Relaxed structures from a DFT study of the step SiH4(g) → SiH3* + H* (at the two atoms of one dimer (bare Si and bare Sn)) on clean Si(001)-2×1

They can include metastable forms, forms that only their symmetry keeps from distorting, and reference structures, such as a clean host or a free molecule. Many lattices were held, and may come from another functional. Learned potentials proposed many of the starting structures, and made any amorphous part.

A slab (36 H, 112 Si and 1 Sn atoms), relaxed in r2SCAN+rVV10 with the first 64 atoms held:
149
Lattice="15.3748 0 0 0 15.3748 0 0 0 22" pbc="T T F"
H 1.922 0.789 4.75
H 5.766 0.789 4.75
H 9.609 0.789 4.75
H 13.453 0.789 4.75
H 1.922 3.055 4.75
H 5.766 3.055 4.75
H 9.609 3.055 4.75
H 13.453 3.055 4.75
H 1.922 4.633 4.75
H 5.766 4.633 4.75
H 9.609 4.633 4.75
H 13.453 4.633 4.75
H 1.922 6.899 4.75
H 5.766 6.899 4.75
H 9.609 6.899 4.75
H 13.453 6.899 4.75
H 1.922 8.476 4.75
H 5.766 8.476 4.75
H 9.609 8.476 4.75
H 13.453 8.476 4.75
H 1.922 10.742 4.75
H 5.766 10.742 4.75
H 9.609 10.742 4.75
H 13.453 10.742 4.75
H 1.922 12.32 4.75
H 5.766 12.32 4.75
H 9.609 12.32 4.75
H 13.453 12.32 4.75
H 1.922 14.586 4.75
H 5.766 14.586 4.75
H 9.609 14.586 4.75
H 13.453 14.586 4.75
Si 1.922 1.922 5.718
Si 5.766 1.922 5.718
Si 9.609 1.922 5.718
Si 13.453 1.922 5.718
Si 1.922 5.766 5.718
Si 5.766 5.766 5.718
Si 9.609 5.766 5.718
Si 13.453 5.766 5.718
Si 1.922 9.609 5.718
Si 5.766 9.609 5.718
Si 9.609 9.609 5.718
Si 13.453 9.609 5.718
Si 1.922 13.453 5.718
Si 5.766 13.453 5.718
Si 9.609 13.453 5.718
Si 13.453 13.453 5.718
Si 0 1.922 7.077
Si 3.844 1.922 7.077
Si 7.687 1.922 7.077
Si 11.531 1.922 7.077
Si 0 5.766 7.077
Si 3.844 5.766 7.077
Si 7.687 5.766 7.077
Si 11.531 5.766 7.077
Si 0 9.609 7.077
Si 3.844 9.609 7.077
Si 7.687 9.609 7.077
Si 11.531 9.609 7.077
Si 0 13.453 7.077
Si 3.844 13.453 7.077
Si 7.687 13.453 7.077
Si 11.531 13.453 7.077
Si 3.909 0 8.43
Si 7.675 0 8.435
Si 11.599 0 8.43
Si 15.361 0 8.435
Si 3.861 3.842 8.432
Si 7.632 3.844 8.437
Si 11.54 3.843 8.439
Si 15.317 3.839 8.425
Si 3.905 7.687 8.43
Si 7.662 7.687 8.431
Si 11.585 7.687 8.43
Si 15.356 7.687 8.435
Si 3.861 11.533 8.432
Si 7.632 11.531 8.437
Si 11.54 11.532 8.439
Si 15.317 11.536 8.425
Si 1.956 0 9.689
Si 9.647 0.001 9.689
Si 1.892 3.842 9.686
Si 9.579 3.857 9.716
Si 1.951 7.687 9.689
Si 9.628 7.687 9.684
Si 1.892 11.532 9.686
Si 9.579 11.517 9.715
Si 5.795 0 9.887
Si 13.484 0 9.89
Si 5.737 3.842 9.885
Si 13.432 3.829 9.873
Si 5.786 7.688 9.89
Si 13.472 7.688 9.886
Si 5.737 11.533 9.884
Si 13.432 11.546 9.873
Si 1.921 1.923 11.013
Si 9.61 1.919 11.027
Si 1.922 5.763 11.012
Si 9.574 5.79 11.027
Si 1.922 9.611 11.012
Si 9.575 9.585 11.027
Si 1.921 13.453 11.013
Si 9.611 13.456 11.024
Si 5.763 1.921 11.293
Si 13.452 1.918 11.301
Si 13.475 5.747 11.269
Si 5.767 5.758 11.291
Si 5.767 9.617 11.291
Si 13.475 9.628 11.268
Si 5.764 13.455 11.293
Si 13.452 13.457 11.301
Si 3.737 1.818 12.547
Si 0.107 2.026 12.549
Si 0.109 5.65 12.546
Si 7.788 5.709 12.547
Si 11.442 5.725 12.484
Si 3.739 5.87 12.541
Si 3.74 9.507 12.54
Si 11.443 9.648 12.485
Si 0.108 9.722 12.546
Si 7.788 9.667 12.547
Si 0.107 13.347 12.549
Si 3.737 13.56 12.547
Si 11.432 1.773 12.569
Si 7.785 2.019 12.556
Si 7.787 13.357 12.553
Si 11.43 13.6 12.567
Si 0.995 -0.001 13.285
Si 8.676 0.001 13.299
Si 2.853 3.846 13.283
Si 10.493 3.762 13.259
Si 0.981 7.686 13.275
Si 2.854 11.532 13.281
Si 10.492 11.611 13.259
Si 8.148 7.688 13.773
Si 3.219 0.001 14.004
Si 0.626 3.84 14.01
Si 8.284 3.857 13.978
Si 3.207 7.688 13.99
Sn 10.759 7.686 14.034
Si 0.628 11.533 14.008
Si 8.284 11.52 13.976
Si 10.904 15.373 14.045
H 7.496 7.687 15.115
H 13.486 7.587 15.951
Si 12.037 7.693 16.263
H 11.78 8.959 16.989
H 11.625 6.538 17.094

A slab (36 H, 112 Si and 1 Sn atoms), relaxed in rev-vdW-DF2 with the first 64 atoms held:
149
Lattice="15.3748 0 0 0 15.3748 0 0 0 22" pbc="T T F"
H 1.922 0.789 4.75
H 5.766 0.789 4.75
H 9.609 0.789 4.75
H 13.453 0.789 4.75
H 1.922 3.055 4.75
H 5.766 3.055 4.75
H 9.609 3.055 4.75
H 13.453 3.055 4.75
H 1.922 4.633 4.75
H 5.766 4.633 4.75
H 9.609 4.633 4.75
H 13.453 4.633 4.75
H 1.922 6.899 4.75
H 5.766 6.899 4.75
H 9.609 6.899 4.75
H 13.453 6.899 4.75
H 1.922 8.476 4.75
H 5.766 8.476 4.75
H 9.609 8.476 4.75
H 13.453 8.476 4.75
H 1.922 10.742 4.75
H 5.766 10.742 4.75
H 9.609 10.742 4.75
H 13.453 10.742 4.75
H 1.922 12.32 4.75
H 5.766 12.32 4.75
H 9.609 12.32 4.75
H 13.453 12.32 4.75
H 1.922 14.586 4.75
H 5.766 14.586 4.75
H 9.609 14.586 4.75
H 13.453 14.586 4.75
Si 1.922 1.922 5.718
Si 5.766 1.922 5.718
Si 9.609 1.922 5.718
Si 13.453 1.922 5.718
Si 1.922 5.766 5.718
Si 5.766 5.766 5.718
Si 9.609 5.766 5.718
Si 13.453 5.766 5.718
Si 1.922 9.609 5.718
Si 5.766 9.609 5.718
Si 9.609 9.609 5.718
Si 13.453 9.609 5.718
Si 1.922 13.453 5.718
Si 5.766 13.453 5.718
Si 9.609 13.453 5.718
Si 13.453 13.453 5.718
Si 0 1.922 7.077
Si 3.844 1.922 7.077
Si 7.687 1.922 7.077
Si 11.531 1.922 7.077
Si 0 5.766 7.077
Si 3.844 5.766 7.077
Si 7.687 5.766 7.077
Si 11.531 5.766 7.077
Si 0 9.609 7.077
Si 3.844 9.609 7.077
Si 7.687 9.609 7.077
Si 11.531 9.609 7.077
Si 0 13.453 7.077
Si 3.844 13.453 7.077
Si 7.687 13.453 7.077
Si 11.531 13.453 7.077
Si 3.909 0 8.443
Si 7.676 0 8.447
Si 11.599 0 8.442
Si 15.361 0 8.447
Si 3.861 3.842 8.443
Si 7.631 3.843 8.449
Si 15.317 3.839 8.437
Si 3.905 7.687 8.443
Si 7.66 7.687 8.441
Si 11.585 7.687 8.442
Si 15.356 7.687 8.446
Si 3.861 11.533 8.443
Si 7.631 11.531 8.449
Si 15.317 11.536 8.437
Si 11.538 3.843 8.45
Si 11.538 11.531 8.45
Si 1.955 0 9.714
Si 9.647 0 9.714
Si 1.893 3.843 9.711
Si 9.579 3.856 9.742
Si 1.949 7.688 9.714
Si 9.626 7.688 9.706
Si 1.893 11.532 9.711
Si 9.579 11.518 9.741
Si 5.796 0 9.908
Si 13.485 0 9.909
Si 5.736 3.842 9.904
Si 13.43 3.829 9.891
Si 5.787 7.688 9.91
Si 13.473 7.688 9.903
Si 5.736 11.533 9.904
Si 13.429 11.546 9.89
Si 1.921 1.923 11.049
Si 1.921 5.764 11.048
Si 1.921 9.611 11.048
Si 1.921 13.452 11.049
Si 9.609 1.918 11.064
Si 9.571 5.791 11.061
Si 9.571 9.584 11.062
Si 9.609 13.457 11.061
Si 5.762 1.921 11.321
Si 13.451 1.919 11.326
Si 13.477 5.748 11.293
Si 5.766 5.757 11.319
Si 5.767 9.618 11.318
Si 13.476 9.627 11.293
Si 5.763 13.455 11.321
Si 13.451 13.456 11.327
Si 11.446 5.728 12.522
Si 11.446 9.646 12.523
Si 3.741 1.809 12.593
Si 11.436 1.764 12.613
Si 0.1 2.036 12.593
Si 7.779 2.026 12.601
Si 0.103 5.642 12.591
Si 7.783 5.699 12.59
Si 3.744 5.879 12.585
Si 3.744 9.498 12.584
Si 0.102 9.731 12.59
Si 7.782 9.677 12.591
Si 0.101 13.337 12.592
Si 7.78 13.349 12.599
Si 3.741 13.569 12.592
Si 11.435 13.611 12.611
Si 0.993 -0.001 13.327
Si 8.678 0 13.348
Si 2.85 3.847 13.329
Si 10.488 3.76 13.305
Si 0.981 7.687 13.322
Si 2.851 11.531 13.328
Si 10.487 11.614 13.306
Si 8.134 7.688 13.818
Si 3.233 0.001 14.091
Si 10.924 -0.001 14.133
Si 0.607 3.841 14.098
Si 8.263 3.857 14.065
Si 3.224 7.689 14.079
Sn 10.76 7.687 14.093
Si 0.608 11.533 14.097
Si 8.263 11.519 14.065
H 7.477 7.687 15.172
H 13.539 7.605 15.971
Si 12.083 7.693 16.312
H 11.694 6.519 17.15
H 11.822 8.961 17.058

A slab (36 H, 112 Si and 1 Sn atoms), relaxed in PBEsol with the first 64 atoms held:
149
Lattice="15.3748 0 0 0 15.3748 0 0 0 22" pbc="T T F"
H 1.922 0.789 4.75
H 5.766 0.789 4.75
H 9.609 0.789 4.75
H 13.453 0.789 4.75
H 1.922 3.055 4.75
H 5.766 3.055 4.75
H 9.609 3.055 4.75
H 13.453 3.055 4.75
H 1.922 4.633 4.75
H 5.766 4.633 4.75
H 9.609 4.633 4.75
H 13.453 4.633 4.75
H 1.922 6.899 4.75
H 5.766 6.899 4.75
H 9.609 6.899 4.75
H 13.453 6.899 4.75
H 1.922 8.476 4.75
H 5.766 8.476 4.75
H 9.609 8.476 4.75
H 13.453 8.476 4.75
H 1.922 10.742 4.75
H 5.766 10.742 4.75
H 9.609 10.742 4.75
H 13.453 10.742 4.75
H 1.922 12.32 4.75
H 5.766 12.32 4.75
H 9.609 12.32 4.75
H 13.453 12.32 4.75
H 1.922 14.586 4.75
H 5.766 14.586 4.75
H 9.609 14.586 4.75
H 13.453 14.586 4.75
Si 1.922 1.922 5.718
Si 5.766 1.922 5.718
Si 9.609 1.922 5.718
Si 13.453 1.922 5.718
Si 1.922 5.766 5.718
Si 5.766 5.766 5.718
Si 9.609 5.766 5.718
Si 13.453 5.766 5.718
Si 1.922 9.609 5.718
Si 5.766 9.609 5.718
Si 9.609 9.609 5.718
Si 13.453 9.609 5.718
Si 1.922 13.453 5.718
Si 5.766 13.453 5.718
Si 9.609 13.453 5.718
Si 13.453 13.453 5.718
Si 0 1.922 7.077
Si 3.844 1.922 7.077
Si 7.687 1.922 7.077
Si 11.531 1.922 7.077
Si 0 5.766 7.077
Si 3.844 5.766 7.077
Si 7.687 5.766 7.077
Si 11.531 5.766 7.077
Si 0 9.609 7.077
Si 3.844 9.609 7.077
Si 7.687 9.609 7.077
Si 11.531 9.609 7.077
Si 0 13.453 7.077
Si 3.844 13.453 7.077
Si 7.687 13.453 7.077
Si 11.531 13.453 7.077
Si 3.915 0 8.43
Si 7.677 0 8.434
Si 11.606 0 8.429
Si 15.363 0 8.433
Si 3.862 3.842 8.431
Si 7.628 3.843 8.438
Si 11.538 3.843 8.437
Si 15.312 3.839 8.424
Si 3.912 7.687 8.43
Si 7.661 7.687 8.428
Si 11.59 7.687 8.43
Si 15.356 7.687 8.434
Si 3.862 11.533 8.431
Si 7.628 11.531 8.438
Si 11.539 11.532 8.437
Si 15.312 11.536 8.424
Si 1.959 0 9.688
Si 9.651 0 9.686
Si 1.891 3.842 9.684
Si 9.578 3.857 9.718
Si 1.953 7.688 9.687
Si 9.627 7.688 9.68
Si 1.891 11.533 9.684
Si 9.578 11.517 9.717
Si 5.8 0 9.887
Si 13.49 0 9.889
Si 5.734 3.842 9.885
Si 13.426 3.828 9.87
Si 5.791 7.688 9.891
Si 13.476 7.688 9.884
Si 5.734 11.533 9.885
Si 13.426 11.547 9.87
Si 1.922 1.923 11.016
Si 9.611 1.917 11.03
Si 1.923 5.763 11.012
Si 9.575 5.791 11.028
Si 1.923 9.612 11.014
Si 9.576 9.584 11.029
Si 1.922 13.452 11.015
Si 9.611 13.458 11.027
Si 5.763 1.92 11.289
Si 13.45 1.919 11.295
Si 13.48 5.746 11.261
Si 5.769 5.758 11.288
Si 5.769 9.617 11.288
Si 13.48 9.629 11.26
Si 5.764 13.456 11.289
Si 13.451 13.456 11.296
Si 3.741 1.801 12.546
Si 0.103 2.044 12.545
Si 0.108 5.631 12.543
Si 7.788 5.693 12.546
Si 11.449 5.727 12.478
Si 3.743 5.888 12.536
Si 3.744 9.49 12.537
Si 11.449 9.648 12.479
Si 0.108 9.741 12.543
Si 7.787 9.683 12.547
Si 0.104 13.328 12.545
Si 3.741 13.579 12.545
Si 11.435 1.751 12.568
Si 7.782 2.031 12.554
Si 7.783 13.343 12.552
Si 11.434 13.624 12.567
Si 1.004 -0.001 13.231
Si 2.841 3.846 13.233
Si 10.474 3.751 13.209
Si 0.994 7.686 13.223
Si 2.843 11.532 13.232
Si 10.473 11.624 13.209
Si 8.693 0.001 13.257
Si 8.148 7.688 13.752
Si 3.212 0.002 14.027
Si 0.63 3.839 14.033
Si 8.282 3.855 14.001
Si 3.204 7.689 14.013
Sn 10.749 7.688 14.02
Si 0.632 11.534 14.032
Si 8.281 11.521 14.002
Si 10.905 0 14.079
H 7.515 7.687 15.12
H 13.448 7.612 15.998
Si 11.977 7.694 16.273
H 11.678 8.96 17.014
H 11.557 6.514 17.093
